Relaxed structures from a DFT study of these cases:
- a single Mo adatom on bare GaN(10-10)
- a 2-atom Mo cluster on bare GaN(10-10)
- a 3-atom Mo cluster on bare GaN(10-10)
- a 4-atom Mo cluster on bare GaN(10-10)
- a 5-atom Mo cluster on bare GaN(10-10)
- a 6-atom Mo cluster on bare GaN(10-10)

They can include metastable forms and reference structures, such as a clean host or a free molecule. Learned potentials proposed many of the starting structures, and made any amorphous part.

A slab (Ga48Mo5N48, net moment 3 μB), relaxed in r2SCAN+rVV10 with the first 48 atoms held:
101
Lattice="10.8451 0 0 -4.9375 9.0948 0 0 0 27.6" pbc="T T F"
N 8.517 0.959 2
N 0.464 2.475 2
N 3.256 3.991 2
N 6.048 5.507 2
N -2.005 7.022 2
N 0.787 8.538 2
Ga 1.319 0.9 2.248
Ga 4.111 2.416 2.248
Ga 6.903 3.932 2.248
Ga -1.15 5.448 2.248
Ga 1.642 6.964 2.248
Ga 4.434 8.479 2.248
Ga 6.825 0.746 2.797
Ga -1.228 2.262 2.797
Ga 1.564 3.778 2.797
Ga 4.356 5.293 2.797
Ga -3.697 6.809 2.797
Ga -0.904 8.325 2.797
N 3.105 0.939 2.882
N 5.898 2.455 2.882
N -2.156 3.97 2.882
N 0.637 5.486 2.882
N 3.429 7.002 2.882
N -4.624 8.518 2.882
N 7.118 0.207 4.729
N -0.935 1.723 4.729
N 1.857 3.238 4.729
N 4.649 4.754 4.729
N -3.404 6.27 4.729
N -0.612 7.786 4.729
Ga -0.011 0.02 4.779
Ga 2.781 1.536 4.779
Ga 5.573 3.052 4.779
Ga -2.48 4.567 4.779
Ga 0.312 6.083 4.779
Ga 3.105 7.599 4.779
N 1.699 0.199 5.649
Ga 8.215 1.514 5.622
N 4.491 1.715 5.649
Ga 0.162 3.03 5.622
N 7.284 3.231 5.649
Ga 2.955 4.546 5.622
N -0.77 4.747 5.649
Ga 5.747 6.062 5.622
N 2.023 6.263 5.649
Ga -2.306 7.578 5.622
N 4.815 7.778 5.649
Ga 0.486 9.093 5.622
Ga 1.376 0.758 7.477
N 8.51 0.963 7.505
Ga 4.2 2.292 7.477
N 0.455 2.472 7.466
Ga 6.982 3.797 7.512
N 3.262 3.997 7.467
Ga -1.093 5.313 7.485
N 6.047 5.515 7.504
Ga 1.724 6.845 7.485
N -2.005 7.027 7.481
Ga 4.506 8.339 7.511
N 0.78 8.541 7.484
N 3.103 0.945 8.301
Ga 1.541 3.818 8.342
N 0.62 5.518 8.333
Ga 6.79 0.752 8.405
Ga -1.222 2.294 8.395
N 5.882 2.477 8.414
N -2.16 4 8.424
Ga 4.325 5.309 8.395
Ga -3.68 6.838 8.408
N 3.405 7.026 8.425
Ga -0.917 8.337 8.417
N -4.631 8.542 8.413
Ga 2.79 1.538 10.082
N 1.864 3.219 10.119
Ga 0.318 6.074 10.159
N 7.09 0.169 10.296
N -0.909 1.701 10.275
Ga 5.626 3.049 10.292
Ga 8.369 4.524 10.317
N 4.647 4.726 10.275
N -3.359 6.261 10.288
Ga 3.137 7.579 10.318
N -0.614 7.768 10.254
Ga 5.872 9.061 10.287
Ga 8.146 1.622 10.896
Ga 5.696 6.177 10.895
N 1.731 0.249 11.035
N 4.443 1.718 11.036
N -0.704 4.722 11.076
N 2.005 6.21 11.076
Ga 0.266 2.948 11.224
N 7.296 3.214 11.164
Ga 2.966 4.41 11.226
N 4.822 7.759 11.165
Ga 0.446 9.038 11.309
Ga -2.216 7.488 11.391
Mo 2.035 0.567 12.91
Mo 3.929 1.651 12.95
Mo -0.266 4.941 13.014
Mo 1.602 5.969 13.004
Mo 1.836 3.289 13.374

A slab (Ga48Mo5N48, net moment 2 μB), relaxed in r2SCAN+rVV10 with the first 48 atoms held:
101
Lattice="10.8451 0 0 -4.9375 9.0948 0 0 0 27.6" pbc="T T F"
N 8.517 0.959 2
N 0.464 2.475 2
N 3.256 3.991 2
N 6.048 5.507 2
N -2.005 7.022 2
N 0.787 8.538 2
Ga 1.319 0.9 2.248
Ga 4.111 2.416 2.248
Ga 6.903 3.932 2.248
Ga -1.15 5.448 2.248
Ga 1.642 6.964 2.248
Ga 4.434 8.479 2.248
Ga 6.825 0.746 2.797
Ga -1.228 2.262 2.797
Ga 1.564 3.778 2.797
Ga 4.356 5.293 2.797
Ga -3.697 6.809 2.797
Ga -0.904 8.325 2.797
N 3.105 0.939 2.882
N 5.898 2.455 2.882
N -2.156 3.97 2.882
N 0.637 5.486 2.882
N 3.429 7.002 2.882
N -4.624 8.518 2.882
N 7.118 0.207 4.729
N -0.935 1.723 4.729
N 1.857 3.238 4.729
N 4.649 4.754 4.729
N -3.404 6.27 4.729
N -0.612 7.786 4.729
Ga -0.011 0.02 4.779
Ga 2.781 1.536 4.779
Ga 5.573 3.052 4.779
Ga -2.48 4.567 4.779
Ga 0.312 6.083 4.779
Ga 3.105 7.599 4.779
N 1.699 0.199 5.649
Ga 8.215 1.514 5.622
N 4.491 1.715 5.649
Ga 0.162 3.03 5.622
N 7.284 3.231 5.649
Ga 2.955 4.546 5.622
N -0.77 4.747 5.649
Ga 5.747 6.062 5.622
N 2.023 6.263 5.649
Ga -2.306 7.578 5.622
N 4.815 7.778 5.649
Ga 0.486 9.093 5.622
Ga 1.385 0.764 7.494
N 8.512 0.966 7.504
Ga 4.19 2.287 7.494
N 0.458 2.47 7.465
Ga 6.968 3.788 7.516
N 3.264 3.994 7.464
Ga -1.102 5.31 7.471
N 6.047 5.513 7.502
Ga 1.729 6.848 7.471
N -2.007 7.029 7.475
Ga 4.518 8.347 7.512
N 0.784 8.545 7.475
N 0.628 5.5 8.285
Ga 6.787 0.758 8.404
N 3.094 0.961 8.375
Ga -1.216 2.289 8.396
N 5.865 2.474 8.442
Ga 1.556 3.795 8.352
N -2.165 3.992 8.409
Ga 4.329 5.298 8.394
Ga -3.684 6.844 8.403
N 3.416 7.023 8.405
Ga -0.921 8.355 8.397
N -4.623 8.552 8.434
N 1.885 3.205 10.141
Ga 0.297 6.097 10.063
Ga 2.82 1.474 10.214
N -0.618 7.797 10.203
N 7.104 0.192 10.273
N -0.881 1.71 10.29
Ga 5.596 2.997 10.348
Ga 8.333 4.529 10.281
N 4.635 4.709 10.285
N -3.381 6.265 10.271
Ga 3.155 7.616 10.272
Ga 5.919 9.059 10.329
Ga 8.163 1.631 10.885
Ga 5.682 6.171 10.883
N -0.713 4.737 11.003
N 1.995 6.221 10.984
N 1.75 0.164 11.232
Ga 0.257 3.022 11.217
N 7.296 3.215 11.164
Ga 2.921 4.497 11.217
N 4.818 7.759 11.161
N 4.467 1.666 11.261
Ga -2.182 7.444 11.394
Ga 0.505 8.952 11.387
Mo -0.598 5.525 12.825
Mo 1.327 6.567 12.807
Mo 1.625 1.184 12.96
Mo 3.542 2.414 12.965
Mo 1.571 3.712 13.483

A slab (Ga48Mo5N48), relaxed in r2SCAN+rVV10 with the first 48 atoms held:
101
Lattice="10.8451 0 0 -4.9375 9.0948 0 0 0 27.6" pbc="T T F"
N 8.517 0.959 2
N 0.464 2.475 2
N 3.256 3.991 2
N 6.048 5.507 2
N -2.005 7.022 2
N 0.787 8.538 2
Ga 1.319 0.9 2.248
Ga 4.111 2.416 2.248
Ga 6.903 3.932 2.248
Ga -1.15 5.448 2.248
Ga 1.642 6.964 2.248
Ga 4.434 8.479 2.248
Ga 6.825 0.746 2.797
Ga -1.228 2.262 2.797
Ga 1.564 3.778 2.797
Ga 4.356 5.293 2.797
Ga -3.697 6.809 2.797
Ga -0.904 8.325 2.797
N 3.105 0.939 2.882
N 5.898 2.455 2.882
N -2.156 3.97 2.882
N 0.637 5.486 2.882
N 3.429 7.002 2.882
N -4.624 8.518 2.882
N 7.118 0.207 4.729
N -0.935 1.723 4.729
N 1.857 3.238 4.729
N 4.649 4.754 4.729
N -3.404 6.27 4.729
N -0.612 7.786 4.729
Ga -0.011 0.02 4.779
Ga 2.781 1.536 4.779
Ga 5.573 3.052 4.779
Ga -2.48 4.567 4.779
Ga 0.312 6.083 4.779
Ga 3.105 7.599 4.779
N 1.699 0.199 5.649
Ga 8.215 1.514 5.622
N 4.491 1.715 5.649
Ga 0.162 3.03 5.622
N 7.284 3.231 5.649
Ga 2.955 4.546 5.622
N -0.77 4.747 5.649
Ga 5.747 6.062 5.622
N 2.023 6.263 5.649
Ga -2.306 7.578 5.622
N 4.815 7.778 5.649
Ga 0.486 9.093 5.622
N 0.448 2.459 7.442
N 3.269 3.994 7.445
Ga 1.396 0.759 7.501
N 8.502 0.955 7.487
Ga 4.192 2.278 7.5
Ga 6.986 3.78 7.527
Ga -1.082 5.314 7.505
N 6.059 5.504 7.478
Ga 1.72 6.831 7.504
N -2 7.03 7.486
Ga 4.504 8.339 7.519
N 0.793 8.537 7.477
Ga 1.529 3.824 8.272
Ga 4.337 5.32 8.345
Ga 6.797 0.747 8.407
N 3.108 0.941 8.401
Ga -1.241 2.289 8.355
N 5.877 2.461 8.429
N -2.156 4.007 8.442
N 0.61 5.532 8.406
Ga -3.699 6.825 8.357
N 3.404 7.026 8.433
Ga -0.885 8.342 8.386
N -4.622 8.536 8.423
N 1.85 3.201 10.014
Ga 2.817 1.534 10.241
N 9.912 1.689 10.207
N 4.695 4.722 10.181
N 7.083 0.175 10.293
Ga 5.618 3.011 10.329
Ga 0.33 6.055 10.313
N -3.372 6.243 10.284
N -0.588 7.795 10.271
Ga 5.877 9.072 10.312
Ga -2.426 4.516 10.38
Ga 3.103 7.567 10.362
Ga 8.145 1.624 10.895
Ga 2.939 4.476 10.948
Ga 5.662 6.178 10.881
Ga -2.352 7.709 10.902
Ga 0.203 3.037 11.023
N 1.699 0.217 11.231
N 7.3 3.216 11.164
N 2.035 6.195 11.189
N 4.815 7.764 11.156
Ga 5.381 0.057 11.342
N 4.439 1.788 11.292
N -0.721 4.748 11.262
Mo 1.4 1.655 12.891
Mo 3.397 2.846 12.962
Mo 2.042 5.362 13.157
Mo 0.187 4.351 13.253
Mo 1.814 2.842 14.763

A slab (Ga48Mo5N48, net moment 2 μB), relaxed in PBEsol with the first 48 atoms held:
101
Lattice="10.8451 0 0 -4.9375 9.0948 0 0 0 27.6" pbc="T T F"
N 8.517 0.959 2
N 0.464 2.475 2
N 3.256 3.991 2
N 6.048 5.507 2
N -2.005 7.022 2
N 0.787 8.538 2
Ga 1.319 0.9 2.248
Ga 4.111 2.416 2.248
Ga 6.903 3.932 2.248
Ga -1.15 5.448 2.248
Ga 1.642 6.964 2.248
Ga 4.434 8.479 2.248
Ga 6.825 0.746 2.797
Ga -1.228 2.262 2.797
Ga 1.564 3.778 2.797
Ga 4.356 5.293 2.797
Ga -3.697 6.809 2.797
Ga -0.904 8.325 2.797
N 3.105 0.939 2.882
N 5.898 2.455 2.882
N -2.156 3.97 2.882
N 0.637 5.486 2.882
N 3.429 7.002 2.882
N -4.624 8.518 2.882
N 7.118 0.207 4.729
N -0.935 1.723 4.729
N 1.857 3.238 4.729
N 4.649 4.754 4.729
N -3.404 6.27 4.729
N -0.612 7.786 4.729
Ga -0.011 0.02 4.779
Ga 2.781 1.536 4.779
Ga 5.573 3.052 4.779
Ga -2.48 4.567 4.779
Ga 0.312 6.083 4.779
Ga 3.105 7.599 4.779
N 1.699 0.199 5.649
Ga 8.215 1.514 5.622
N 4.491 1.715 5.649
Ga 0.162 3.03 5.622
N 7.284 3.231 5.649
Ga 2.955 4.546 5.622
N -0.77 4.747 5.649
Ga 5.747 6.062 5.622
N 2.023 6.263 5.649
Ga -2.306 7.578 5.622
N 4.815 7.778 5.649
Ga 0.486 9.093 5.622
Ga 1.384 0.762 7.498
N 8.512 0.965 7.511
Ga 4.191 2.286 7.498
N 0.453 2.466 7.461
Ga 6.968 3.787 7.521
N 3.269 3.995 7.462
Ga -1.105 5.311 7.473
N 6.046 5.514 7.511
Ga 1.732 6.851 7.473
N -2.009 7.03 7.482
Ga 4.52 8.346 7.521
N 0.783 8.546 7.481
Ga 1.554 3.796 8.336
N 0.628 5.502 8.283
Ga 6.789 0.755 8.418
N 3.095 0.958 8.378
Ga -1.214 2.288 8.409
N -2.166 3.993 8.418
Ga 4.328 5.296 8.409
Ga -3.685 6.844 8.418
N 3.415 7.023 8.418
Ga -0.921 8.355 8.405
N 5.865 2.473 8.451
N -4.622 8.555 8.451
N 1.882 3.191 10.104
Ga 0.302 6.101 10.067
Ga 2.811 1.48 10.216
N -0.619 7.799 10.221
N 7.102 0.184 10.297
N -0.876 1.713 10.307
Ga 8.33 4.527 10.293
N 4.625 4.699 10.307
N -3.377 6.271 10.298
Ga 3.158 7.607 10.292
Ga 5.603 3.002 10.355
Ga 5.923 9.064 10.356
Ga 8.164 1.631 10.893
Ga 5.676 6.169 10.895
N -0.71 4.742 10.993
N 1.995 6.208 10.992
Ga 0.28 3.017 11.226
N 7.297 3.216 11.184
Ga 2.902 4.44 11.225
N 4.82 7.76 11.184
N 1.747 0.202 11.269
N 4.466 1.675 11.268
Ga -2.172 7.453 11.417
Ga 0.518 8.912 11.416
Mo -0.531 5.395 12.829
Mo 1.354 6.417 12.828
Mo 1.757 1.119 13.056
Mo 3.692 2.175 13.053
Mo 1.694 3.538 13.398

A slab (Ga48Mo5N48, net moment 2 μB), relaxed in rev-vdW-DF2 with the first 48 atoms held:
101
Lattice="10.8451 0 0 -4.9375 9.0948 0 0 0 27.6" pbc="T T F"
N 8.517 0.959 2
N 0.464 2.475 2
N 3.256 3.991 2
N 6.048 5.507 2
N -2.005 7.022 2
N 0.787 8.538 2
Ga 1.319 0.9 2.248
Ga 4.111 2.416 2.248
Ga 6.903 3.932 2.248
Ga -1.15 5.448 2.248
Ga 1.642 6.964 2.248
Ga 4.434 8.479 2.248
Ga 6.825 0.746 2.797
Ga -1.228 2.262 2.797
Ga 1.564 3.778 2.797
Ga 4.356 5.293 2.797
Ga -3.697 6.809 2.797
Ga -0.904 8.325 2.797
N 3.105 0.939 2.882
N 5.898 2.455 2.882
N -2.156 3.97 2.882
N 0.637 5.486 2.882
N 3.429 7.002 2.882
N -4.624 8.518 2.882
N 7.118 0.207 4.729
N -0.935 1.723 4.729
N 1.857 3.238 4.729
N 4.649 4.754 4.729
N -3.404 6.27 4.729
N -0.612 7.786 4.729
Ga -0.011 0.02 4.779
Ga 2.781 1.536 4.779
Ga 5.573 3.052 4.779
Ga -2.48 4.567 4.779
Ga 0.312 6.083 4.779
Ga 3.105 7.599 4.779
N 1.699 0.199 5.649
Ga 8.215 1.514 5.622
N 4.491 1.715 5.649
Ga 0.162 3.03 5.622
N 7.284 3.231 5.649
Ga 2.955 4.546 5.622
N -0.77 4.747 5.649
Ga 5.747 6.062 5.622
N 2.023 6.263 5.649
Ga -2.306 7.578 5.622
N 4.815 7.778 5.649
Ga 0.486 9.093 5.622
Ga 1.385 0.758 7.515
N 8.511 0.967 7.525
Ga 4.194 2.283 7.515
N 0.453 2.468 7.476
Ga 6.97 3.786 7.54
N 3.268 3.996 7.476
Ga -1.102 5.307 7.491
N 6.046 5.516 7.525
Ga 1.734 6.847 7.491
N -2.01 7.031 7.496
Ga 4.521 8.344 7.54
N 0.783 8.547 7.496
N 0.629 5.501 8.32
N 3.095 0.958 8.411
Ga -1.212 2.284 8.442
Ga 1.558 3.789 8.373
Ga 4.33 5.293 8.442
Ga -0.918 8.35 8.441
Ga 6.792 0.752 8.45
N 5.866 2.475 8.488
N -2.165 3.994 8.456
Ga -3.684 6.841 8.451
N 3.414 7.024 8.456
N -4.623 8.556 8.489
Ga 0.305 6.097 10.113
N 1.882 3.192 10.155
N 7.101 0.189 10.341
Ga 2.814 1.476 10.261
Ga 8.334 4.528 10.344
N -3.379 6.274 10.342
Ga 3.156 7.604 10.344
N -0.62 7.801 10.272
N -0.875 1.719 10.355
Ga 5.602 3.002 10.407
N 4.62 4.703 10.354
Ga -4.921 9.064 10.409
Ga 8.168 1.629 10.979
Ga 5.677 6.163 10.982
N -0.709 4.752 11.076
N 1.985 6.216 11.075
N 1.746 0.211 11.344
N 4.458 1.684 11.341
Ga 0.285 3.017 11.302
N 7.294 3.224 11.261
Ga 2.899 4.437 11.3
N 4.816 7.766 11.262
Ga -2.175 7.449 11.491
Ga 0.522 8.916 11.49
Mo -0.562 5.435 12.918
Mo 1.333 6.462 12.918
Mo 1.749 1.111 13.154
Mo 3.704 2.177 13.151
Mo 1.699 3.533 13.501

A slab (Ga48Mo5N48), relaxed in PBEsol with the first 48 atoms held:
101
Lattice="10.8451 0 0 -4.9375 9.0948 0 0 0 27.6" pbc="T T F"
N 8.517 0.959 2
N 0.464 2.475 2
N 3.256 3.991 2
N 6.048 5.507 2
N -2.005 7.022 2
N 0.787 8.538 2
Ga 1.319 0.9 2.248
Ga 4.111 2.416 2.248
Ga 6.903 3.932 2.248
Ga -1.15 5.448 2.248
Ga 1.642 6.964 2.248
Ga 4.434 8.479 2.248
Ga 6.825 0.746 2.797
Ga -1.228 2.262 2.797
Ga 1.564 3.778 2.797
Ga 4.356 5.293 2.797
Ga -3.697 6.809 2.797
Ga -0.904 8.325 2.797
N 3.105 0.939 2.882
N 5.898 2.455 2.882
N -2.156 3.97 2.882
N 0.637 5.486 2.882
N 3.429 7.002 2.882
N -4.624 8.518 2.882
N 7.118 0.207 4.729
N -0.935 1.723 4.729
N 1.857 3.238 4.729
N 4.649 4.754 4.729
N -3.404 6.27 4.729
N -0.612 7.786 4.729
Ga -0.011 0.02 4.779
Ga 2.781 1.536 4.779
Ga 5.573 3.052 4.779
Ga -2.48 4.567 4.779
Ga 0.312 6.083 4.779
Ga 3.105 7.599 4.779
N 1.699 0.199 5.649
Ga 8.215 1.514 5.622
N 4.491 1.715 5.649
Ga 0.162 3.03 5.622
N 7.284 3.231 5.649
Ga 2.955 4.546 5.622
N -0.77 4.747 5.649
Ga 5.747 6.062 5.622
N 2.023 6.263 5.649
Ga -2.306 7.578 5.622
N 4.815 7.778 5.649
Ga 0.486 9.093 5.622
N 0.447 2.458 7.447
N 3.271 3.994 7.449
Ga 1.397 0.758 7.505
N 8.502 0.954 7.493
Ga 4.194 2.276 7.504
Ga 6.986 3.778 7.531
Ga -1.084 5.314 7.506
N 6.061 5.505 7.484
Ga 1.72 6.832 7.506
N -2 7.031 7.491
Ga 4.506 8.338 7.524
N 0.791 8.538 7.483
Ga 1.529 3.828 8.267
Ga 4.339 5.321 8.349
Ga 6.799 0.743 8.417
N 3.108 0.942 8.42
Ga -1.243 2.289 8.361
N 5.875 2.459 8.447
N 0.608 5.534 8.416
Ga -3.696 6.826 8.369
N 3.402 7.025 8.447
Ga -0.887 8.34 8.397
N -4.62 8.539 8.441
N -2.157 4.008 8.455
N 1.85 3.208 10.015
N 9.911 1.692 10.221
N 4.699 4.723 10.191
N 7.085 0.166 10.309
Ga 2.815 1.537 10.256
Ga 5.622 3.012 10.346
Ga 0.325 6.053 10.322
N -3.369 6.246 10.301
N -0.587 7.794 10.286
Ga 5.875 9.073 10.329
Ga -2.432 4.515 10.391
Ga 3.109 7.562 10.374
Ga 8.14 1.624 10.906
Ga 5.664 6.184 10.89
Ga -2.348 7.708 10.94
Ga 0.201 3.05 11.015
Ga 2.948 4.47 10.956
N 7.298 3.218 11.195
N 2.026 6.192 11.226
N 4.814 7.768 11.188
N 1.699 0.225 11.283
N 4.445 1.777 11.345
N -0.73 4.756 11.297
Ga 5.395 0.029 11.373
Mo 1.419 1.683 12.855
Mo 3.41 2.81 12.915
Mo 0.189 4.352 13.245
Mo 2.01 5.354 13.15
Mo 1.863 2.911 14.747

A slab (Ga48Mo5N48), relaxed in rev-vdW-DF2 with the first 48 atoms held:
101
Lattice="10.8451 0 0 -4.9375 9.0948 0 0 0 27.6" pbc="T T F"
N 8.517 0.959 2
N 0.464 2.475 2
N 3.256 3.991 2
N 6.048 5.507 2
N -2.005 7.022 2
N 0.787 8.538 2
Ga 1.319 0.9 2.248
Ga 4.111 2.416 2.248
Ga 6.903 3.932 2.248
Ga -1.15 5.448 2.248
Ga 1.642 6.964 2.248
Ga 4.434 8.479 2.248
Ga 6.825 0.746 2.797
Ga -1.228 2.262 2.797
Ga 1.564 3.778 2.797
Ga 4.356 5.293 2.797
Ga -3.697 6.809 2.797
Ga -0.904 8.325 2.797
N 3.105 0.939 2.882
N 5.898 2.455 2.882
N -2.156 3.97 2.882
N 0.637 5.486 2.882
N 3.429 7.002 2.882
N -4.624 8.518 2.882
N 7.118 0.207 4.729
N -0.935 1.723 4.729
N 1.857 3.238 4.729
N 4.649 4.754 4.729
N -3.404 6.27 4.729
N -0.612 7.786 4.729
Ga -0.011 0.02 4.779
Ga 2.781 1.536 4.779
Ga 5.573 3.052 4.779
Ga -2.48 4.567 4.779
Ga 0.312 6.083 4.779
Ga 3.105 7.599 4.779
N 1.699 0.199 5.649
Ga 8.215 1.514 5.622
N 4.491 1.715 5.649
Ga 0.162 3.03 5.622
N 7.284 3.231 5.649
Ga 2.955 4.546 5.622
N -0.77 4.747 5.649
Ga 5.747 6.062 5.622
N 2.023 6.263 5.649
Ga -2.306 7.578 5.622
N 4.815 7.778 5.649
Ga 0.486 9.093 5.622
Ga 1.399 0.755 7.524
N 8.495 0.957 7.507
Ga 4.199 2.273 7.523
N 0.446 2.46 7.463
N 3.271 3.994 7.463
Ga -1.086 5.312 7.522
N 6.062 5.506 7.497
Ga 1.723 6.832 7.522
N -2.001 7.035 7.5
Ga 4.505 8.341 7.542
N 0.791 8.54 7.494
Ga 6.983 3.772 7.555
Ga 1.534 3.82 8.308
N 3.11 0.941 8.448
Ga 9.6 2.283 8.393
Ga 4.343 5.318 8.381
N 0.609 5.529 8.436
Ga -3.691 6.824 8.4
Ga -0.877 8.334 8.442
Ga 6.793 0.732 8.474
N 5.872 2.459 8.491
N -2.16 4.009 8.492
N 3.406 7.027 8.476
N -4.621 8.541 8.48
N 1.858 3.199 10.07
N 4.703 4.723 10.233
Ga 2.845 1.521 10.296
N 9.909 1.695 10.268
Ga 0.31 6.073 10.338
N -3.37 6.256 10.348
N -0.591 7.806 10.323
N 7.071 0.173 10.362
Ga 5.615 2.99 10.415
Ga -2.438 4.517 10.442
Ga 3.105 7.588 10.411
Ga 5.878 9.074 10.383
Ga 8.131 1.611 10.982
Ga 2.95 4.482 11.011
Ga 5.665 6.182 10.959
Ga -2.332 7.713 11.016
Ga 0.203 3.042 11.071
N 2.025 6.19 11.23
N 7.296 3.224 11.276
N -0.723 4.76 11.343
N 4.81 7.773 11.266
N 1.697 0.242 11.364
N 4.413 1.815 11.454
Ga 0.501 9.014 11.717
Mo 1.439 1.698 12.96
Mo 3.392 2.819 12.993
Mo 1.98 5.472 13.201
Mo 0.192 4.415 13.294
Mo 1.855 2.997 14.89

A slab (Ga48Mo6N48, net moment 2 μB), relaxed in r2SCAN+rVV10 with the first 48 atoms held:
102
Lattice="10.8451 0 0 -4.9375 9.0948 0 0 0 27.6" pbc="T T F"
N 8.517 0.959 2
N 0.464 2.475 2
N 3.256 3.991 2
N 6.048 5.507 2
N -2.005 7.022 2
N 0.787 8.538 2
Ga 1.319 0.9 2.248
Ga 4.111 2.416 2.248
Ga 6.903 3.932 2.248
Ga -1.15 5.448 2.248
Ga 1.642 6.964 2.248
Ga 4.434 8.479 2.248
Ga 6.825 0.746 2.797
Ga -1.228 2.262 2.797
Ga 1.564 3.778 2.797
Ga 4.356 5.293 2.797
Ga -3.697 6.809 2.797
Ga -0.904 8.325 2.797
N 3.105 0.939 2.882
N 5.898 2.455 2.882
N -2.156 3.97 2.882
N 0.637 5.486 2.882
N 3.429 7.002 2.882
N -4.624 8.518 2.882
N 7.118 0.207 4.729
N -0.935 1.723 4.729
N 1.857 3.238 4.729
N 4.649 4.754 4.729
N -3.404 6.27 4.729
N -0.612 7.786 4.729
Ga -0.011 0.02 4.779
Ga 2.781 1.536 4.779
Ga 5.573 3.052 4.779
Ga -2.48 4.567 4.779
Ga 0.312 6.083 4.779
Ga 3.105 7.599 4.779
N 1.699 0.199 5.649
Ga 8.215 1.514 5.622
N 4.491 1.715 5.649
Ga 0.162 3.03 5.622
N 7.284 3.231 5.649
Ga 2.955 4.546 5.622
N -0.77 4.747 5.649
Ga 5.747 6.062 5.622
N 2.023 6.263 5.649
Ga -2.306 7.578 5.622
N 4.815 7.778 5.649
Ga 0.486 9.093 5.622
Ga 1.405 0.768 7.488
N 8.519 0.968 7.487
Ga 4.185 2.285 7.511
N 0.473 2.476 7.472
Ga 6.962 3.796 7.485
N 3.247 3.996 7.494
Ga -1.07 5.323 7.488
N 6.046 5.509 7.468
Ga 1.725 6.82 7.51
N -2.012 7.024 7.476
Ga 4.499 8.342 7.488
N 0.776 8.534 7.494
N 8.676 3.98 8.347
N 6.203 8.546 8.349
Ga 6.81 0.768 8.353
N 3.09 0.966 8.409
Ga -1.208 2.297 8.378
N 5.895 2.482 8.429
Ga 1.534 3.782 8.415
Ga 4.36 5.324 8.379
N 0.622 5.505 8.4
Ga 7.126 6.837 8.39
N 3.425 7.037 8.426
Ga -0.947 8.334 8.4
Ga 0.005 0.007 10.184
N -0.886 1.739 10.237
Ga 8.368 4.56 10.159
N 4.665 4.735 10.237
N 7.421 6.24 10.188
N 7.134 0.18 10.272
Ga 2.816 1.526 10.296
Ga 5.552 3.018 10.326
N 1.83 3.201 10.286
Ga 0.374 6.074 10.277
Ga 3.131 7.543 10.33
N -0.617 7.747 10.265
Ga 5.33 0.109 10.898
Ga 8.219 1.599 10.889
Ga 2.886 4.646 10.887
N 1.713 0.137 11.03
N -0.799 4.764 11.053
N 4.847 7.835 11.149
N 4.493 1.705 11.17
N 7.315 3.224 11.183
Ga 5.793 5.983 11.246
N 2.041 6.245 11.155
Ga -2.289 7.431 11.29
Ga 0.193 2.961 11.486
Mo 1.378 0.054 12.988
Mo -1.273 5.008 12.952
Mo 7.576 4.107 13.072
Mo 5.428 7.955 13.083
Mo 5.9 5.662 13.836
Mo -2.895 6.84 13.846

A slab (Ga48Mo6N48), relaxed in r2SCAN+rVV10 with the first 48 atoms held:
102
Lattice="10.8451 0 0 -4.9375 9.0948 0 0 0 27.6" pbc="T T F"
N 8.517 0.959 2
N 0.464 2.475 2
N 3.256 3.991 2
N 6.048 5.507 2
N -2.005 7.022 2
N 0.787 8.538 2
Ga 1.319 0.9 2.248
Ga 4.111 2.416 2.248
Ga 6.903 3.932 2.248
Ga -1.15 5.448 2.248
Ga 1.642 6.964 2.248
Ga 4.434 8.479 2.248
Ga 6.825 0.746 2.797
Ga -1.228 2.262 2.797
Ga 1.564 3.778 2.797
Ga 4.356 5.293 2.797
Ga -3.697 6.809 2.797
Ga -0.904 8.325 2.797
N 3.105 0.939 2.882
N 5.898 2.455 2.882
N -2.156 3.97 2.882
N 0.637 5.486 2.882
N 3.429 7.002 2.882
N -4.624 8.518 2.882
N 7.118 0.207 4.729
N -0.935 1.723 4.729
N 1.857 3.238 4.729
N 4.649 4.754 4.729
N -3.404 6.27 4.729
N -0.612 7.786 4.729
Ga -0.011 0.02 4.779
Ga 2.781 1.536 4.779
Ga 5.573 3.052 4.779
Ga -2.48 4.567 4.779
Ga 0.312 6.083 4.779
Ga 3.105 7.599 4.779
N 1.699 0.199 5.649
Ga 8.215 1.514 5.622
N 4.491 1.715 5.649
Ga 0.162 3.03 5.622
N 7.284 3.231 5.649
Ga 2.955 4.546 5.622
N -0.77 4.747 5.649
Ga 5.747 6.062 5.622
N 2.023 6.263 5.649
Ga -2.306 7.578 5.622
N 4.815 7.778 5.649
Ga 0.486 9.093 5.622
N 8.503 0.948 7.441
N 0.483 2.48 7.442
Ga 1.398 0.76 7.5
Ga 4.19 2.279 7.522
Ga 6.97 3.795 7.506
N 3.269 4.001 7.487
Ga -1.076 5.319 7.505
N 6.049 5.504 7.48
Ga 1.723 6.813 7.523
N -2.012 7.024 7.49
Ga 4.507 8.336 7.5
N 0.78 8.528 7.479
Ga 6.81 0.776 8.349
Ga -1.257 2.317 8.264
N 3.087 0.945 8.431
N 5.891 2.49 8.434
Ga 1.549 3.804 8.353
N -2.182 4.022 8.415
Ga 4.373 5.316 8.409
N 0.606 5.508 8.438
Ga 7.131 6.8 8.395
N 3.433 7.021 8.422
Ga -0.915 8.336 8.371
N -4.621 8.514 8.396
N -0.917 1.697 9.996
Ga 10.836 -0.001 10.228
N 7.114 0.151 10.176
N 1.892 3.213 10.199
Ga 2.836 1.528 10.327
Ga -2.456 4.533 10.327
N 4.7 4.76 10.295
N 7.434 6.261 10.288
Ga 3.098 7.534 10.315
N -0.615 7.75 10.304
Ga 5.605 3.025 10.363
Ga 0.326 6.016 10.372
Ga 5.384 0.128 10.921
Ga 2.903 4.659 10.895
Ga -2.4 7.71 10.943
Ga 8.293 1.451 10.983
Ga 0.151 2.941 10.993
N 4.51 1.707 11.163
N 7.333 3.179 11.216
N 2.024 6.234 11.157
N 4.78 7.849 11.243
N 1.667 0.244 11.272
N -0.763 4.687 11.261
Ga 5.732 6.105 11.36
Mo 9.492 0.101 12.863
Mo 0.554 1.245 12.953
Mo 8.055 2.761 13.162
Mo -0.821 3.739 13.21
Mo 8.062 0.848 14.749
Mo -0.847 1.904 14.995
